Relaxed surfaces of SnO (P31c)

Miller indices refer to the conventional cell with roughly a = 7.3 Å, c = 12.1 Å. A slab's termination, or an adsorbate's site, needn't be the most stable one. Unless it was free, the lattice is the bulk crystal's, which may come from another functional.

A (10-10) slab (32 O and 32 Sn atoms), relaxed in r2SCAN+rVV10:
64
Lattice="7.3611 0 0 0 12.0588 0 0 0 27.1715" pbc="T T F"
O 0.583 1.324 6.684
Sn 1.548 11.556 7.077
Sn 6.029 1.089 7.641
Sn 1.553 2.582 8.025
O 7.028 11.257 8.041
Sn 3.535 5.55 8.235
O 2.263 0.68 8.722
O 2.41 7.146 8.98
Sn 6.991 9.416 9.038
O 7.111 2.323 9.094
Sn 3.402 8.979 9.374
O 1.606 10.027 9.595
O 0.081 5.289 9.855
O 2.852 4.66 10.018
Sn 5.651 6.033 10.337
Sn 5.171 0.128 10.452
Sn 1.573 11.957 10.535
Sn 1.642 6.223 10.735
O 6.053 10.266 10.742
Sn 7.199 3.063 11.09
O 5.375 4.136 11.204
Sn 3.519 3.168 11.333
O 3.535 8.649 11.469
O 3.458 11.64 11.512
O 6.297 7.236 11.922
O 6.132 1.243 11.959
Sn 5.393 9.112 12.423
Sn 1.735 9.072 12.64
O 2.827 4.155 13.083
O 1.689 1.251 13.362
Sn 7.173 0.159 13.466
Sn 3.488 0.098 13.586
Sn 3.488 6.127 13.586
Sn 7.173 6.188 13.706
O 1.689 7.281 13.81
O 2.827 10.185 14.089
Sn 1.735 3.043 14.531
Sn 5.393 3.083 14.749
O 6.297 1.207 15.249
O 6.132 7.273 15.213
O 3.535 2.619 15.702
O 3.458 5.611 15.659
Sn 3.519 9.197 15.838
O 5.375 10.165 15.967
Sn 7.199 9.092 16.082
Sn 1.642 0.194 16.437
O 6.053 4.236 16.43
Sn 1.573 5.928 16.637
Sn 5.171 6.157 16.719
Sn 5.651 0.003 16.834
O 2.852 10.689 17.154
O 0.081 11.318 17.317
O 1.606 3.997 17.576
Sn 3.402 2.95 17.798
Sn 6.991 3.387 18.134
O 7.111 8.352 18.077
O 2.41 1.116 18.191
O 2.263 6.709 18.449
Sn 3.535 11.579 18.936
O 7.028 5.228 19.131
Sn 1.553 8.611 19.146
Sn 6.029 7.118 19.531
Sn 1.548 5.526 20.094
O 0.583 7.353 20.487

A (11-22) slab (64 O and 64 Sn atoms), relaxed in r2SCAN+rVV10 with the first 48 atoms held:
128
Lattice="12.7499 0 0 0 14.128 0 0 0 26.9184" pbc="T T F"
O 0.071 1.892 11.293
O 6.304 8.956 11.293
Sn 9.542 0.938 11.822
Sn 8.517 4.398 11.831
Sn 2.125 4.508 11.84
Sn 9.583 8.002 11.822
Sn 10.608 11.462 11.831
Sn 4.25 11.572 11.84
Sn 3.167 0.975 11.883
Sn 3.208 8.039 11.883
O 7.942 2.332 12.013
O 11.183 9.396 12.013
O 4.737 2.396 12.118
O 10.625 4.086 12.098
O 1.638 9.46 12.118
O 8.5 11.15 12.098
O 2.331 6.368 12.849
O 4.044 13.432 12.849
Sn 0.041 1.915 13.423
Sn 6.375 1.909 13.427
Sn 0 8.973 13.427
Sn 6.334 8.979 13.423
Sn 5.36 5.416 13.498
Sn 11.622 5.4 13.473
O 9.981 6.763 13.495
Sn 1.015 12.48 13.498
Sn 7.502 12.464 13.473
O 9.144 13.827 13.495
O 2.125 1.523 13.662
O 4.25 8.587 13.662
O 6.812 6.949 13.8
O 12.312 14.013 13.8
O 6.446 3.81 14.434
O 12.679 10.874 14.434
Sn 3.167 2.855 14.963
Sn 9.542 2.893 15.025
Sn 2.142 6.316 14.973
Sn 8.5 6.426 14.982
Sn 3.208 9.919 14.963
Sn 9.583 9.957 15.025
Sn 4.233 13.38 14.973
Sn 10.625 13.49 14.982
O 1.567 4.249 15.155
O 4.25 6.003 15.24
O 4.808 11.313 15.155
O 2.125 13.067 15.24
O 11.112 4.313 15.259
O 8.013 11.377 15.259
Sn 6.645 5.708 7.042
Sn 12.48 12.772 7.042
Sn 5.503 2.493 7.334
O 7.335 3.743 7.306
Sn 0.872 9.557 7.334
O 11.789 10.807 7.306
O 5.007 4.724 7.934
O 1.368 11.788 7.934
Sn 8.69 2.563 8.316
Sn 10.435 9.627 8.316
Sn 3.339 5.838 8.46
Sn 3.035 12.902 8.46
O 6.899 1.502 8.704
Sn 9.588 5.875 8.732
O 12.225 8.566 8.704
Sn 9.537 12.939 8.732
O 7.605 6.607 8.818
O 11.52 13.671 8.818
O 1.627 0.304 8.927
O 4.748 7.368 8.927
O 4.264 2.306 9.149
O 2.111 9.37 9.149
Sn 2.189 2.295 9.193
Sn 4.186 9.359 9.193
O 8.854 4.173 9.791
O 10.271 11.237 9.791
Sn 11.763 3.526 10.334
Sn 7.362 10.59 10.334
Sn 6.455 0.2 10.354
Sn 5.276 3.682 10.437
O 3.536 4.946 10.37
O 10.594 6.773 10.425
Sn 6.284 6.895 10.417
Sn 12.67 7.264 10.354
Sn 1.099 10.746 10.437
O 2.839 12.01 10.37
O 8.531 13.837 10.425
Sn 0.091 13.959 10.417
O 0.459 5.032 10.656
O 5.916 12.096 10.656
O 10.443 1.238 16.024
O 8.682 8.302 16.024
Sn 1.057 0.307 16.542
Sn 7.376 0.345 16.496
Sn 5.318 7.371 16.542
Sn 11.749 7.409 16.496
Sn 6.452 3.904 16.584
Sn 12.673 10.968 16.584
O 2.726 1.648 16.682
O 8.539 3.527 16.733
Sn 12.71 3.966 16.655
O 3.649 8.712 16.682
O 10.586 10.591 16.733
Sn 6.414 11.03 16.655
O 12.734 5.874 17.303
O 6.391 12.938 17.303
O 6.059 1.842 17.425
O 0.316 8.906 17.425
Sn 10.563 1.223 18.14
Sn 3.203 5.058 18.142
Sn 8.561 8.287 18.14
Sn 3.172 12.122 18.142
O 8.503 0.839 18.279
Sn 4.052 1.483 18.328
O 4.909 6.223 18.316
O 10.622 7.903 18.279
Sn 2.323 8.547 18.328
O 1.466 13.287 18.316
Sn 9.33 4.544 18.4
O 8.036 6.248 18.388
Sn 9.795 11.608 18.4
O 11.089 13.312 18.388
O 4.176 3.464 18.794
O 2.199 10.528 18.794
O 7.528 3.805 19.26
O 11.597 10.869 19.26
Sn 7.052 1.77 19.464
Sn 12.073 8.834 19.464
Sn 6.472 5.654 19.713
Sn 12.653 12.718 19.713

A (10-12) slab (48 O and 48 Sn atoms), relaxed in r2SCAN+rVV10 with the first 35 atoms held:
96
Lattice="7.3611 0 0 0 17.5492 0 0 0 27.3301" pbc="T T F"
O 0 4.881 11.429
O 2.944 11.419 11.52
Sn 1.888 9.573 11.682
Sn 5.539 9.491 11.759
O 6.625 2.009 12.122
O 3.681 8.488 12.15
Sn 0 0.053 12.51
Sn 3.615 17.529 12.457
O 2.694 5.54 12.938
O 6.497 14.366 12.89
Sn 3.681 3.647 13.217
Sn 0 3.683 13.195
Sn 0 12.422 13.217
Sn 3.68 12.397 13.251
O 1.83 0.633 13.423
O 3.681 15.718 13.61
O 6.268 9.09 13.724
Sn 3.615 7.235 13.893
O 5.531 4.453 13.966
Sn 0 7.284 13.97
O 1.85 13.125 14.064
O 3.681 10.568 14.349
O 6.268 17.256 14.299
O 1.83 8.163 14.6
Sn 5.539 15.272 14.591
Sn 1.888 15.19 14.668
O 2.817 3.212 15.14
O 6.375 12.038 15.092
Sn 1.876 1.322 15.427
Sn 5.485 1.322 15.428
Sn 1.876 10.126 15.399
Sn 5.485 10.127 15.399
O 3.681 0.249 15.81
O 6.625 6.788 15.901
Sn 5.568 4.942 16.062
Sn 1.408 14.092 7.307
Sn 5.532 13.774 7.502
O 6.93 15.3 7.511
O 7.289 12.659 7.724
Sn 3.823 5.153 8.091
Sn 0.191 4.38 8.195
Sn 3.282 8.822 8.169
O 2.992 1.563 8.794
O 6.217 10.021 8.814
Sn 0.018 16.918 8.811
Sn 3.566 17.19 8.776
O 3.688 7.016 8.902
Sn 7.253 8.278 8.851
O 5.758 5.106 9.049
O 2.362 13.817 9.247
O 0.066 2.63 9.258
O 5.557 0.19 9.488
Sn 3.41 11.982 9.51
O 2.275 4.513 9.594
O 1.777 9.203 9.588
Sn 7.141 11.668 9.591
O 5.339 13.002 9.738
O 0 15.255 10.17
Sn 5.577 2.231 10.259
Sn 1.968 2.439 10.289
O 6.359 7.809 10.726
O 2.68 16.681 10.727
Sn 5.513 5.887 11.009
Sn 1.75 6.064 11.077
Sn 1.828 14.772 11.059
Sn 5.532 14.827 11.055
Sn 1.762 4.895 16.015
O 2.956 14.928 16.5
O 7.336 3.892 16.574
Sn 7.179 13.075 16.735
Sn 3.441 12.941 16.913
Sn 3.564 7.745 17.267
O 2.739 9.831 17.322
O 6.335 1.024 17.389
Sn 0.116 16.632 17.379
Sn 3.668 16.618 17.599
Sn 7.031 7.698 17.87
O 7.353 11.304 17.896
Sn 3.753 2.839 18.006
O 2.513 4.475 17.978
O 5.3 13.195 18.015
O 1.866 17.3 18.118
Sn 7.242 2.697 18.359
O 1.987 7.3 18.447
O 5.02 7.093 18.639
O 2.307 12.761 18.679
O 5.37 3.694 18.925
O 7.279 5.842 18.968
Sn 1.742 10.66 18.96
O 7.276 15.374 19.113
Sn 5.847 11.421 19.304
Sn 1.879 5.662 19.642
Sn 5.477 14.599 19.749
Sn 5.493 5.57 20.006
Sn 1.332 14.077 20.122
O 6.868 12.99 20.242
